Relaxed structures from a DFT study of an adlayer of CH3O on Mo/N-terminated β-Mo2N(001)

They can include metastable forms and reference structures, such as a clean host or a free molecule. Learned potentials proposed many of the starting structures, and made any amorphous part.

A slab (CH3Mo72N36O), relaxed in rev-vdW-DF2 with the first 72 atoms held:
113
Lattice="12.0037 0 0 -3.0009 9.0027 0 0 0 27.5" pbc="T T F"
Mo 1.511 1.5 6
Mo 7.512 1.5 6
Mo -1.49 4.501 6
Mo 4.511 4.501 6
Mo 1.51 7.502 6
Mo 7.512 7.502 6
N 0.01 0 6.094
N 6.012 0 6.094
N 3.011 3.001 6.094
N 9.013 3.001 6.094
N 0.01 6.002 6.094
N 6.012 6.002 6.094
Mo 4.511 1.5 6.189
Mo 10.513 1.5 6.189
Mo 1.511 4.501 6.189
Mo 7.512 4.501 6.189
Mo -1.49 7.502 6.189
Mo 4.511 7.502 6.189
Mo 3.011 0 7.997
Mo 9.013 0 7.997
Mo 0.01 3.001 7.997
Mo 6.012 3.001 7.997
Mo 3.011 6.002 7.997
Mo 9.013 6.002 7.997
N 1.511 1.5 8.091
N 7.512 1.5 8.091
N -1.49 4.501 8.091
N 4.511 4.501 8.091
N 1.51 7.502 8.091
N 7.512 7.502 8.091
Mo 0.01 0 8.185
Mo 6.012 0 8.185
Mo 3.011 3.001 8.185
Mo 9.013 3.001 8.185
Mo 0.01 6.002 8.185
Mo 6.012 6.002 8.185
Mo 4.511 1.5 9.993
Mo 10.513 1.5 9.993
Mo 1.511 4.501 9.993
Mo 7.512 4.501 9.993
Mo -1.49 7.502 9.993
Mo 4.511 7.502 9.993
N 3.011 0 10.088
N 9.013 0 10.088
N 0.01 3.001 10.088
N 6.012 3.001 10.088
N 3.011 6.002 10.088
N 9.013 6.002 10.088
Mo 1.511 1.5 10.182
Mo 7.512 1.5 10.182
Mo -1.49 4.501 10.182
Mo 4.511 4.501 10.182
Mo 1.51 7.502 10.182
Mo 7.512 7.502 10.182
Mo 0.01 0 11.99
Mo 6.012 0 11.99
Mo 3.011 3.001 11.99
Mo 9.013 3.001 11.99
Mo 0.01 6.002 11.99
Mo 6.012 6.002 11.99
N 4.511 1.5 12.084
N 10.513 1.5 12.084
N 1.511 4.501 12.084
N 7.512 4.501 12.084
N -1.49 7.502 12.084
N 4.511 7.502 12.084
Mo 3.011 0 12.178
Mo 9.013 0 12.178
Mo 0.01 3.001 12.178
Mo 6.012 3.001 12.178
Mo 3.011 6.002 12.178
Mo 9.013 6.002 12.178
N 3.011 2.997 14.049
N 6.006 0.004 14.067
N 9.009 2.992 14.054
Mo 4.515 4.503 14.097
N 0.007 5.999 14.059
N 6.012 6.011 14.056
N -2.989 8.999 14.072
Mo 1.505 1.504 14.164
Mo 7.488 1.512 14.181
Mo -1.494 4.505 14.154
Mo 1.491 7.523 14.158
Mo 7.481 7.496 14.189
Mo 4.494 1.484 14.256
Mo 10.508 1.477 14.262
Mo 1.522 4.505 14.254
Mo 7.522 4.484 14.254
Mo -1.492 7.491 14.266
Mo 4.524 7.498 14.269
Mo 3.01 0.007 15.982
Mo 9.068 2.942 16.044
Mo 0.017 3.006 15.976
Mo 2.972 2.957 16.046
Mo 6.062 3.113 16.045
Mo 2.99 6.029 15.963
Mo 9.052 6.021 15.964
Mo 6.017 8.99 16.007
Mo 6.082 5.886 16.114
Mo 0.043 5.98 16.055
Mo -2.991 8.993 16.069
Mo 3.028 8.999 16.063
N 4.401 4.513 16.18
N 1.482 1.48 16.345
N 7.518 1.499 16.347
N -1.483 4.498 16.318
N 1.493 7.527 16.335
N 7.514 7.491 16.346
O 6.399 4.495 17.716
H 8.431 4.438 18.255
C 7.408 4.462 18.704
H 7.289 3.563 19.332
H 7.342 5.359 19.343

A slab (CH3Mo72N36O), relaxed in rev-vdW-DF2 with the first 72 atoms held:
113
Lattice="12.0037 0 0 -3.0009 9.0027 0 0 0 27.5" pbc="T T F"
Mo 1.511 1.5 6
Mo 7.512 1.5 6
Mo -1.49 4.501 6
Mo 4.511 4.501 6
Mo 1.51 7.502 6
Mo 7.512 7.502 6
N 0.01 0 6.094
N 6.012 0 6.094
N 3.011 3.001 6.094
N 9.013 3.001 6.094
N 0.01 6.002 6.094
N 6.012 6.002 6.094
Mo 4.511 1.5 6.189
Mo 10.513 1.5 6.189
Mo 1.511 4.501 6.189
Mo 7.512 4.501 6.189
Mo -1.49 7.502 6.189
Mo 4.511 7.502 6.189
Mo 3.011 0 7.997
Mo 9.013 0 7.997
Mo 0.01 3.001 7.997
Mo 6.012 3.001 7.997
Mo 3.011 6.002 7.997
Mo 9.013 6.002 7.997
N 1.511 1.5 8.091
N 7.512 1.5 8.091
N -1.49 4.501 8.091
N 4.511 4.501 8.091
N 1.51 7.502 8.091
N 7.512 7.502 8.091
Mo 0.01 0 8.185
Mo 6.012 0 8.185
Mo 3.011 3.001 8.185
Mo 9.013 3.001 8.185
Mo 0.01 6.002 8.185
Mo 6.012 6.002 8.185
Mo 4.511 1.5 9.993
Mo 10.513 1.5 9.993
Mo 1.511 4.501 9.993
Mo 7.512 4.501 9.993
Mo -1.49 7.502 9.993
Mo 4.511 7.502 9.993
N 3.011 0 10.088
N 9.013 0 10.088
N 0.01 3.001 10.088
N 6.012 3.001 10.088
N 3.011 6.002 10.088
N 9.013 6.002 10.088
Mo 1.511 1.5 10.182
Mo 7.512 1.5 10.182
Mo -1.49 4.501 10.182
Mo 4.511 4.501 10.182
Mo 1.51 7.502 10.182
Mo 7.512 7.502 10.182
Mo 0.01 0 11.99
Mo 6.012 0 11.99
Mo 3.011 3.001 11.99
Mo 9.013 3.001 11.99
Mo 0.01 6.002 11.99
Mo 6.012 6.002 11.99
N 4.511 1.5 12.084
N 10.513 1.5 12.084
N 1.511 4.501 12.084
N 7.512 4.501 12.084
N -1.49 7.502 12.084
N 4.511 7.502 12.084
Mo 3.011 0 12.178
Mo 9.013 0 12.178
Mo 0.01 3.001 12.178
Mo 6.012 3.001 12.178
Mo 3.011 6.002 12.178
Mo 9.013 6.002 12.178
N -2.991 8.999 14.049
Mo 1.514 1.502 14.096
N 3.011 3.01 14.056
N 9.01 2.999 14.059
N 0.005 6.006 14.067
N 6.013 5.998 14.072
N 3.007 8.994 14.055
Mo 7.509 1.504 14.154
Mo 4.48 4.495 14.189
Mo 10.494 4.522 14.158
Mo 1.486 7.514 14.18
Mo 7.507 7.506 14.164
Mo 4.521 1.484 14.254
Mo 10.525 1.504 14.254
Mo 1.523 4.498 14.269
Mo 7.51 4.49 14.266
Mo -1.508 7.486 14.256
Mo 4.506 7.479 14.262
Mo 9.02 0.006 15.976
Mo 3.06 0.113 16.045
Mo -0.011 3.028 15.963
Mo 6.051 3.02 15.964
Mo 3.016 5.989 16.007
Mo 9.012 6.009 15.982
Mo 3.066 8.944 16.044
Mo 8.974 8.959 16.046
Mo 3.082 2.886 16.114
Mo 9.045 2.979 16.055
Mo 0.028 5.998 16.063
Mo 6.012 5.992 16.069
N 1.4 1.513 16.179
N 7.52 1.498 16.318
N -1.508 4.526 16.335
N 4.513 4.49 16.346
N 1.515 7.501 16.347
N 7.484 7.482 16.345
O 3.397 1.493 17.716
H 5.427 1.428 18.259
C 4.404 1.455 18.706
H 4.28 0.556 19.332
H 4.34 2.352 19.345

A slab (CH3Mo72N36O), relaxed in rev-vdW-DF2 with the first 72 atoms held:
113
Lattice="12.0037 0 0 -3.0009 9.0027 0 0 0 27.5" pbc="T T F"
Mo 1.511 1.5 6
Mo 7.512 1.5 6
Mo -1.49 4.501 6
Mo 4.511 4.501 6
Mo 1.51 7.502 6
Mo 7.512 7.502 6
N 0.01 0 6.094
N 6.012 0 6.094
N 3.011 3.001 6.094
N 9.013 3.001 6.094
N 0.01 6.002 6.094
N 6.012 6.002 6.094
Mo 4.511 1.5 6.189
Mo 10.513 1.5 6.189
Mo 1.511 4.501 6.189
Mo 7.512 4.501 6.189
Mo -1.49 7.502 6.189
Mo 4.511 7.502 6.189
Mo 3.011 0 7.997
Mo 9.013 0 7.997
Mo 0.01 3.001 7.997
Mo 6.012 3.001 7.997
Mo 3.011 6.002 7.997
Mo 9.013 6.002 7.997
N 1.511 1.5 8.091
N 7.512 1.5 8.091
N -1.49 4.501 8.091
N 4.511 4.501 8.091
N 1.51 7.502 8.091
N 7.512 7.502 8.091
Mo 0.01 0 8.185
Mo 6.012 0 8.185
Mo 3.011 3.001 8.185
Mo 9.013 3.001 8.185
Mo 0.01 6.002 8.185
Mo 6.012 6.002 8.185
Mo 4.511 1.5 9.993
Mo 10.513 1.5 9.993
Mo 1.511 4.501 9.993
Mo 7.512 4.501 9.993
Mo -1.49 7.502 9.993
Mo 4.511 7.502 9.993
N 3.011 0 10.088
N 9.013 0 10.088
N 0.01 3.001 10.088
N 6.012 3.001 10.088
N 3.011 6.002 10.088
N 9.013 6.002 10.088
Mo 1.511 1.5 10.182
Mo 7.512 1.5 10.182
Mo -1.49 4.501 10.182
Mo 4.511 4.501 10.182
Mo 1.51 7.502 10.182
Mo 7.512 7.502 10.182
Mo 0.01 0 11.99
Mo 6.012 0 11.99
Mo 3.011 3.001 11.99
Mo 9.013 3.001 11.99
Mo 0.01 6.002 11.99
Mo 6.012 6.002 11.99
N 4.511 1.5 12.084
N 10.513 1.5 12.084
N 1.511 4.501 12.084
N 7.512 4.501 12.084
N -1.49 7.502 12.084
N 4.511 7.502 12.084
Mo 3.011 0 12.178
Mo 9.013 0 12.178
Mo 0.01 3.001 12.178
Mo 6.012 3.001 12.178
Mo 3.011 6.002 12.178
Mo 9.013 6.002 12.178
N 0.006 0 14.07
N 6.018 0.003 14.057
N 3.002 2.999 14.052
N 9.016 2.998 14.067
Mo 4.511 4.508 14.09
N 0.006 6.006 14.062
N 6.02 5.997 14.051
Mo 1.505 1.535 14.182
Mo 4.528 1.494 14.248
Mo 7.505 1.518 14.173
Mo -1.499 4.509 14.164
Mo 1.496 7.511 14.157
Mo 7.507 7.502 14.166
Mo 10.526 1.502 14.273
Mo 1.522 4.482 14.262
Mo 7.539 4.519 14.259
Mo -1.488 7.499 14.269
Mo 4.511 7.498 14.261
Mo 9.007 0.002 15.989
Mo 0.012 2.996 15.997
Mo 5.898 2.95 16.025
Mo 2.992 6.011 15.963
Mo 9.009 5.992 15.987
Mo -0.007 8.978 15.957
Mo 3.054 8.951 16.049
Mo 0.024 -0.001 16.066
Mo 3.121 2.916 16.103
Mo 9.014 2.992 16.063
Mo 0.041 5.968 16.056
Mo 6.06 6.041 16.05
N 4.502 4.602 16.183
N 1.514 1.506 16.344
N 7.509 1.496 16.335
N -1.49 4.501 16.332
N 1.49 7.52 16.332
N 7.54 7.526 16.345
O 4.545 2.439 17.676
H 4.516 4.196 18.827
C 4.568 3.098 18.941
H 3.708 2.762 19.544
H 5.501 2.839 19.471

A slab (CH3Mo72N36O), relaxed in rev-vdW-DF2 with the first 72 atoms held:
113
Lattice="12.0037 0 0 -3.0009 9.0027 0 0 0 27.5" pbc="T T F"
Mo 1.511 1.5 6
Mo 7.512 1.5 6
Mo -1.49 4.501 6
Mo 4.511 4.501 6
Mo 1.51 7.502 6
Mo 7.512 7.502 6
N 0.01 0 6.094
N 6.012 0 6.094
N 3.011 3.001 6.094
N 9.013 3.001 6.094
N 0.01 6.002 6.094
N 6.012 6.002 6.094
Mo 4.511 1.5 6.189
Mo 10.513 1.5 6.189
Mo 1.511 4.501 6.189
Mo 7.512 4.501 6.189
Mo -1.49 7.502 6.189
Mo 4.511 7.502 6.189
Mo 3.011 0 7.997
Mo 9.013 0 7.997
Mo 0.01 3.001 7.997
Mo 6.012 3.001 7.997
Mo 3.011 6.002 7.997
Mo 9.013 6.002 7.997
N 1.511 1.5 8.091
N 7.512 1.5 8.091
N -1.49 4.501 8.091
N 4.511 4.501 8.091
N 1.51 7.502 8.091
N 7.512 7.502 8.091
Mo 0.01 0 8.185
Mo 6.012 0 8.185
Mo 3.011 3.001 8.185
Mo 9.013 3.001 8.185
Mo 0.01 6.002 8.185
Mo 6.012 6.002 8.185
Mo 4.511 1.5 9.993
Mo 10.513 1.5 9.993
Mo 1.511 4.501 9.993
Mo 7.512 4.501 9.993
Mo -1.49 7.502 9.993
Mo 4.511 7.502 9.993
N 3.011 0 10.088
N 9.013 0 10.088
N 0.01 3.001 10.088
N 6.012 3.001 10.088
N 3.011 6.002 10.088
N 9.013 6.002 10.088
Mo 1.511 1.5 10.182
Mo 7.512 1.5 10.182
Mo -1.49 4.501 10.182
Mo 4.511 4.501 10.182
Mo 1.51 7.502 10.182
Mo 7.512 7.502 10.182
Mo 0.01 0 11.99
Mo 6.012 0 11.99
Mo 3.011 3.001 11.99
Mo 9.013 3.001 11.99
Mo 0.01 6.002 11.99
Mo 6.012 6.002 11.99
N 4.511 1.5 12.084
N 10.513 1.5 12.084
N 1.511 4.501 12.084
N 7.512 4.501 12.084
N -1.49 7.502 12.084
N 4.511 7.502 12.084
Mo 3.011 0 12.178
Mo 9.013 0 12.178
Mo 0.01 3.001 12.178
Mo 6.012 3.001 12.178
Mo 3.011 6.002 12.178
Mo 9.013 6.002 12.178
N 0.017 0.002 14.031
N 6.013 0.001 14.066
Mo 1.504 1.486 14.125
N 3.018 3.006 14.054
N 9.014 3 14.062
N 0.011 6 14.065
N 6.011 6.006 14.058
Mo 7.527 7.518 14.147
Mo 7.52 1.497 14.166
Mo -1.486 4.496 14.165
Mo 4.512 4.501 14.161
Mo 1.51 7.499 14.166
Mo 4.498 1.491 14.26
Mo 10.518 1.486 14.279
Mo 1.503 4.497 14.266
Mo 7.517 4.51 14.26
Mo -1.502 7.517 14.269
Mo 4.516 7.511 14.263
Mo 3.024 0.021 15.969
Mo 0.028 3.024 15.964
Mo 6.016 2.994 15.974
Mo 3.008 6.009 15.974
Mo 9.006 5.982 15.966
Mo 5.992 8.987 15.98
Mo 5.992 0.001 16.061
Mo 3.024 3.023 16.052
Mo 8.996 3.013 16.055
Mo 0.004 6.01 16.058
Mo 5.994 5.972 16.053
Mo 11.964 0.014 16.168
N 1.523 1.508 16.247
N 7.505 1.496 16.331
N -1.489 4.498 16.339
N 4.508 4.499 16.333
N 1.505 7.5 16.337
N 7.497 7.467 16.269
O 11.772 0.254 18.097
H 9.688 0.258 18.312
C 7.635 8.945 18.842
H 7.549 7.859 19.035
H 10.649 0.486 19.802

A slab (CH3Mo72N36O), relaxed in rev-vdW-DF2 with the first 72 atoms held:
113
Lattice="12.0037 0 0 -3.0009 9.0027 0 0 0 27.5" pbc="T T F"
Mo 1.511 1.5 6
Mo 7.512 1.5 6
Mo -1.49 4.501 6
Mo 4.511 4.501 6
Mo 1.51 7.502 6
Mo 7.512 7.502 6
N 0.01 0 6.094
N 6.012 0 6.094
N 3.011 3.001 6.094
N 9.013 3.001 6.094
N 0.01 6.002 6.094
N 6.012 6.002 6.094
Mo 4.511 1.5 6.189
Mo 10.513 1.5 6.189
Mo 1.511 4.501 6.189
Mo 7.512 4.501 6.189
Mo -1.49 7.502 6.189
Mo 4.511 7.502 6.189
Mo 3.011 0 7.997
Mo 9.013 0 7.997
Mo 0.01 3.001 7.997
Mo 6.012 3.001 7.997
Mo 3.011 6.002 7.997
Mo 9.013 6.002 7.997
N 1.511 1.5 8.091
N 7.512 1.5 8.091
N -1.49 4.501 8.091
N 4.511 4.501 8.091
N 1.51 7.502 8.091
N 7.512 7.502 8.091
Mo 0.01 0 8.185
Mo 6.012 0 8.185
Mo 3.011 3.001 8.185
Mo 9.013 3.001 8.185
Mo 0.01 6.002 8.185
Mo 6.012 6.002 8.185
Mo 4.511 1.5 9.993
Mo 10.513 1.5 9.993
Mo 1.511 4.501 9.993
Mo 7.512 4.501 9.993
Mo -1.49 7.502 9.993
Mo 4.511 7.502 9.993
N 3.011 0 10.088
N 9.013 0 10.088
N 0.01 3.001 10.088
N 6.012 3.001 10.088
N 3.011 6.002 10.088
N 9.013 6.002 10.088
Mo 1.511 1.5 10.182
Mo 7.512 1.5 10.182
Mo -1.49 4.501 10.182
Mo 4.511 4.501 10.182
Mo 1.51 7.502 10.182
Mo 7.512 7.502 10.182
Mo 0.01 0 11.99
Mo 6.012 0 11.99
Mo 3.011 3.001 11.99
Mo 9.013 3.001 11.99
Mo 0.01 6.002 11.99
Mo 6.012 6.002 11.99
N 4.511 1.5 12.084
N 10.513 1.5 12.084
N 1.511 4.501 12.084
N 7.512 4.501 12.084
N -1.49 7.502 12.084
N 4.511 7.502 12.084
Mo 3.011 0 12.178
Mo 9.013 0 12.178
Mo 0.01 3.001 12.178
Mo 6.012 3.001 12.178
Mo 3.011 6.002 12.178
Mo 9.013 6.002 12.178
N -2.993 8.996 14.031
N 6.011 0 14.064
Mo 1.494 1.485 14.149
N 3.01 2.998 14.058
N 9.013 2.999 14.063
N 0.009 5.998 14.065
N 6.004 5.998 14.054
Mo 7.526 7.509 14.122
Mo 7.518 1.499 14.165
Mo -1.488 4.497 14.169
Mo 4.512 4.501 14.161
Mo 1.51 7.5 14.162
Mo 4.501 1.493 14.258
Mo 10.525 1.494 14.279
Mo 1.504 4.497 14.266
Mo 7.52 4.513 14.263
Mo -1.503 7.516 14.269
Mo 4.517 7.512 14.262
Mo 3.029 0.012 15.968
Mo 0.018 3.022 15.978
Mo 6.015 2.991 15.975
Mo 3.007 6.008 15.973
Mo 8.997 5.99 15.966
Mo 5.987 8.978 15.965
Mo 6.008 0.006 16.06
Mo 3.034 3.025 16.053
Mo 9.001 3.02 16.056
Mo 0.01 6.02 16.058
Mo 5.994 5.984 16.052
Mo -0.001 0.051 16.169
N 7.505 7.49 16.244
N 1.544 1.521 16.272
N 7.517 1.501 16.334
N -1.488 4.511 16.338
N 4.515 4.505 16.333
N 1.514 7.508 16.335
O 11.762 0.235 18.098
H -0.248 2.317 18.325
C 0.07 1.367 18.849
H 1.155 1.455 19.041
H 11.531 1.347 19.81

A slab (C3H9Mo72N36O3), relaxed in rev-vdW-DF2 with the first 72 atoms held:
123
Lattice="12.0037 0 0 -3.0009 9.0027 0 0 0 27.5" pbc="T T F"
Mo 1.511 1.5 6
Mo 7.512 1.5 6
Mo -1.49 4.501 6
Mo 4.511 4.501 6
Mo 1.51 7.502 6
Mo 7.512 7.502 6
N 0.01 0 6.094
N 6.012 0 6.094
N 3.011 3.001 6.094
N 9.013 3.001 6.094
N 0.01 6.002 6.094
N 6.012 6.002 6.094
Mo 4.511 1.5 6.189
Mo 10.513 1.5 6.189
Mo 1.511 4.501 6.189
Mo 7.512 4.501 6.189
Mo -1.49 7.502 6.189
Mo 4.511 7.502 6.189
Mo 3.011 0 7.997
Mo 9.013 0 7.997
Mo 0.01 3.001 7.997
Mo 6.012 3.001 7.997
Mo 3.011 6.002 7.997
Mo 9.013 6.002 7.997
N 1.511 1.5 8.091
N 7.512 1.5 8.091
N -1.49 4.501 8.091
N 4.511 4.501 8.091
N 1.51 7.502 8.091
N 7.512 7.502 8.091
Mo 0.01 0 8.185
Mo 6.012 0 8.185
Mo 3.011 3.001 8.185
Mo 9.013 3.001 8.185
Mo 0.01 6.002 8.185
Mo 6.012 6.002 8.185
Mo 4.511 1.5 9.993
Mo 10.513 1.5 9.993
Mo 1.511 4.501 9.993
Mo 7.512 4.501 9.993
Mo -1.49 7.502 9.993
Mo 4.511 7.502 9.993
N 3.011 0 10.088
N 9.013 0 10.088
N 0.01 3.001 10.088
N 6.012 3.001 10.088
N 3.011 6.002 10.088
N 9.013 6.002 10.088
Mo 1.511 1.5 10.182
Mo 7.512 1.5 10.182
Mo -1.49 4.501 10.182
Mo 4.511 4.501 10.182
Mo 1.51 7.502 10.182
Mo 7.512 7.502 10.182
Mo 0.01 0 11.99
Mo 6.012 0 11.99
Mo 3.011 3.001 11.99
Mo 9.013 3.001 11.99
Mo 0.01 6.002 11.99
Mo 6.012 6.002 11.99
N 4.511 1.5 12.084
N 10.513 1.5 12.084
N 1.511 4.501 12.084
N 7.512 4.501 12.084
N -1.49 7.502 12.084
N 4.511 7.502 12.084
Mo 3.011 0 12.178
Mo 9.013 0 12.178
Mo 0.01 3.001 12.178
Mo 6.012 3.001 12.178
Mo 3.011 6.002 12.178
Mo 9.013 6.002 12.178
N 6.018 0.006 14.055
Mo 7.494 1.501 14.123
N 2.996 2.99 14.055
N 9.019 3.007 14.055
Mo 10.495 4.502 14.123
N 0.016 6.008 14.055
N 5.997 5.991 14.055
Mo 1.492 7.503 14.123
N 8.998 8.992 14.055
Mo 1.473 1.518 14.165
Mo 4.526 1.476 14.25
Mo 10.5 1.457 14.243
Mo 1.497 4.458 14.243
Mo 4.474 4.519 14.165
Mo 7.527 4.477 14.25
Mo -1.475 7.478 14.25
Mo 4.498 7.459 14.243
Mo 7.475 7.52 14.165
Mo 3.009 0.016 15.98
Mo 9.077 0.108 16.009
Mo 3.104 2.92 16.043
Mo 6.01 3.017 15.98
Mo 0.074 3.11 16.009
Mo 6.105 5.92 16.043
Mo 9.011 6.018 15.98
Mo 3.075 6.11 16.009
Mo -2.898 8.922 16.043
Mo 9.006 2.824 16.105
Mo 0.004 5.824 16.104
Mo 3.004 8.825 16.104
N 7.363 1.454 16.216
N 10.364 4.455 16.216
N 1.361 7.456 16.216
N 1.507 1.516 16.337
N 4.508 4.516 16.337
N 7.509 7.517 16.337
O 9.404 1.415 17.714
O 0.401 4.416 17.714
O 3.402 7.417 17.714
H 11.42 1.126 18.238
H 2.417 4.128 18.239
H 5.418 7.129 18.239
C 10.421 1.339 18.69
C 1.417 4.34 18.691
C 4.418 7.341 18.691
H 10.505 2.297 19.231
H 1.5 5.297 19.232
H 4.502 8.299 19.232
H 10.192 0.531 19.407
H 1.188 3.531 19.407
H 4.189 6.533 19.407

A slab (C3H9Mo72N36O3), relaxed in rev-vdW-DF2 with the first 72 atoms held:
123
Lattice="12.0037 0 0 -3.0009 9.0027 0 0 0 27.5" pbc="T T F"
Mo 1.511 1.5 6
Mo 7.512 1.5 6
Mo -1.49 4.501 6
Mo 4.511 4.501 6
Mo 1.51 7.502 6
Mo 7.512 7.502 6
N 0.01 0 6.094
N 6.012 0 6.094
N 3.011 3.001 6.094
N 9.013 3.001 6.094
N 0.01 6.002 6.094
N 6.012 6.002 6.094
Mo 4.511 1.5 6.189
Mo 10.513 1.5 6.189
Mo 1.511 4.501 6.189
Mo 7.512 4.501 6.189
Mo -1.49 7.502 6.189
Mo 4.511 7.502 6.189
Mo 3.011 0 7.997
Mo 9.013 0 7.997
Mo 0.01 3.001 7.997
Mo 6.012 3.001 7.997
Mo 3.011 6.002 7.997
Mo 9.013 6.002 7.997
N 1.511 1.5 8.091
N 7.512 1.5 8.091
N -1.49 4.501 8.091
N 4.511 4.501 8.091
N 1.51 7.502 8.091
N 7.512 7.502 8.091
Mo 0.01 0 8.185
Mo 6.012 0 8.185
Mo 3.011 3.001 8.185
Mo 9.013 3.001 8.185
Mo 0.01 6.002 8.185
Mo 6.012 6.002 8.185
Mo 4.511 1.5 9.993
Mo 10.513 1.5 9.993
Mo 1.511 4.501 9.993
Mo 7.512 4.501 9.993
Mo -1.49 7.502 9.993
Mo 4.511 7.502 9.993
N 3.011 0 10.088
N 9.013 0 10.088
N 0.01 3.001 10.088
N 6.012 3.001 10.088
N 3.011 6.002 10.088
N 9.013 6.002 10.088
Mo 1.511 1.5 10.182
Mo 7.512 1.5 10.182
Mo -1.49 4.501 10.182
Mo 4.511 4.501 10.182
Mo 1.51 7.502 10.182
Mo 7.512 7.502 10.182
Mo 0.01 0 11.99
Mo 6.012 0 11.99
Mo 3.011 3.001 11.99
Mo 9.013 3.001 11.99
Mo 0.01 6.002 11.99
Mo 6.012 6.002 11.99
N 4.511 1.5 12.084
N 10.513 1.5 12.084
N 1.511 4.501 12.084
N 7.512 4.501 12.084
N -1.49 7.502 12.084
N 4.511 7.502 12.084
Mo 3.011 0 12.178
Mo 9.013 0 12.178
Mo 0.01 3.001 12.178
Mo 6.012 3.001 12.178
Mo 3.011 6.002 12.178
Mo 9.013 6.002 12.178
N 6.012 6.006 14.04
Mo 1.488 7.503 14.049
N 0.004 0.006 14.071
N 6.009 0.011 14.064
N 3.004 3.001 14.052
N 9.009 2.993 14.062
Mo -1.475 4.511 14.148
Mo 4.508 4.507 14.141
N 0.01 6.012 14.054
Mo 1.45 1.538 14.185
Mo 7.439 1.509 14.214
Mo 10.482 1.452 14.247
Mo 1.513 4.475 14.24
Mo 7.523 4.473 14.241
Mo 7.481 7.502 14.161
Mo 4.499 1.466 14.254
Mo -1.486 7.478 14.252
Mo 4.514 7.468 14.253
Mo 9.034 6.061 15.948
Mo 3.001 0.001 15.961
Mo 9.061 0.004 15.982
Mo 3.048 2.884 16.038
Mo 9.045 2.877 16.042
Mo 3.066 6.152 15.987
Mo 0.051 3.093 16.058
Mo 6.06 3.091 16.071
Mo -0.004 5.8 16.106
Mo 6.09 5.824 16.091
N 1.393 7.5 16.126
Mo 3.089 8.907 16.115
Mo -2.948 8.969 16.063
N 4.4 4.494 16.243
N 10.361 4.463 16.268
N 7.487 7.493 16.324
N 1.479 1.49 16.367
N 7.498 1.468 16.388
O 0.448 4.445 17.712
O 6.482 4.543 17.726
O 3.373 7.5 17.71
H 2.443 4.051 18.251
H 5.357 7.859 18.317
H 8.312 5.37 18.36
C 7.567 4.588 18.632
H 8.099 3.616 18.668
C 1.471 4.39 18.684
C 4.375 7.504 18.709
H 1.643 5.389 19.119
H 4.524 6.485 19.106
H 1.189 3.681 19.481
H 4.074 8.177 19.531
H 7.194 4.818 19.646

A slab (C3H9Mo72N36O3), relaxed in rev-vdW-DF2 with the first 72 atoms held:
123
Lattice="12.0037 0 0 -3.0009 9.0027 0 0 0 27.5" pbc="T T F"
Mo 1.511 1.5 6
Mo 7.512 1.5 6
Mo -1.49 4.501 6
Mo 4.511 4.501 6
Mo 1.51 7.502 6
Mo 7.512 7.502 6
N 0.01 0 6.094
N 6.012 0 6.094
N 3.011 3.001 6.094
N 9.013 3.001 6.094
N 0.01 6.002 6.094
N 6.012 6.002 6.094
Mo 4.511 1.5 6.189
Mo 10.513 1.5 6.189
Mo 1.511 4.501 6.189
Mo 7.512 4.501 6.189
Mo -1.49 7.502 6.189
Mo 4.511 7.502 6.189
Mo 3.011 0 7.997
Mo 9.013 0 7.997
Mo 0.01 3.001 7.997
Mo 6.012 3.001 7.997
Mo 3.011 6.002 7.997
Mo 9.013 6.002 7.997
N 1.511 1.5 8.091
N 7.512 1.5 8.091
N -1.49 4.501 8.091
N 4.511 4.501 8.091
N 1.51 7.502 8.091
N 7.512 7.502 8.091
Mo 0.01 0 8.185
Mo 6.012 0 8.185
Mo 3.011 3.001 8.185
Mo 9.013 3.001 8.185
Mo 0.01 6.002 8.185
Mo 6.012 6.002 8.185
Mo 4.511 1.5 9.993
Mo 10.513 1.5 9.993
Mo 1.511 4.501 9.993
Mo 7.512 4.501 9.993
Mo -1.49 7.502 9.993
Mo 4.511 7.502 9.993
N 3.011 0 10.088
N 9.013 0 10.088
N 0.01 3.001 10.088
N 6.012 3.001 10.088
N 3.011 6.002 10.088
N 9.013 6.002 10.088
Mo 1.511 1.5 10.182
Mo 7.512 1.5 10.182
Mo -1.49 4.501 10.182
Mo 4.511 4.501 10.182
Mo 1.51 7.502 10.182
Mo 7.512 7.502 10.182
Mo 0.01 0 11.99
Mo 6.012 0 11.99
Mo 3.011 3.001 11.99
Mo 9.013 3.001 11.99
Mo 0.01 6.002 11.99
Mo 6.012 6.002 11.99
N 4.511 1.5 12.084
N 10.513 1.5 12.084
N 1.511 4.501 12.084
N 7.512 4.501 12.084
N -1.49 7.502 12.084
N 4.511 7.502 12.084
Mo 3.011 0 12.178
Mo 9.013 0 12.178
Mo 0.01 3.001 12.178
Mo 6.012 3.001 12.178
Mo 3.011 6.002 12.178
Mo 9.013 6.002 12.178
N 0.01 0.004 14.041
Mo 7.49 1.502 14.05
N 6.012 0.011 14.054
N 3.005 3.007 14.071
N 9.01 3.012 14.064
N 0.007 5.994 14.062
N 6.005 6.001 14.052
Mo 1.526 7.512 14.147
Mo 7.509 7.508 14.141
Mo 1.479 1.5 14.161
Mo 1.48 4.453 14.247
Mo 4.451 4.538 14.185
Mo 10.44 4.51 14.214
Mo -1.479 7.473 14.24
Mo 4.514 7.476 14.239
Mo 4.516 1.476 14.252
Mo 10.516 1.466 14.253
Mo 7.5 4.466 14.253
Mo 3.033 0.06 15.948
Mo 9.068 0.15 15.987
Mo 0.059 3.004 15.983
Mo 6.001 3.002 15.962
Mo 0.041 5.878 16.042
Mo 6.049 5.885 16.038
N 7.395 1.498 16.127
Mo 9.091 2.905 16.115
Mo 3.054 2.968 16.063
Mo 3.051 6.094 16.058
Mo 9.06 6.09 16.069
Mo -2.912 8.823 16.091
Mo 2.997 8.801 16.106
N 7.4 7.494 16.243
N 1.485 1.49 16.324
N 1.358 7.465 16.268
N 4.48 4.491 16.367
N 10.498 4.469 16.387
O 9.375 1.498 17.71
O 3.45 7.445 17.712
O 9.484 7.533 17.724
H 11.357 1.863 18.317
H 5.441 7.035 18.253
H -0.717 8.379 18.4
H -0.87 6.604 18.609
C -1.434 7.559 18.629
C 10.376 1.505 18.71
C 4.473 7.389 18.684
H 10.529 0.486 19.105
H 4.655 8.391 19.108
H 10.074 2.176 19.532
H 4.184 6.691 19.488
H -1.811 7.715 19.656
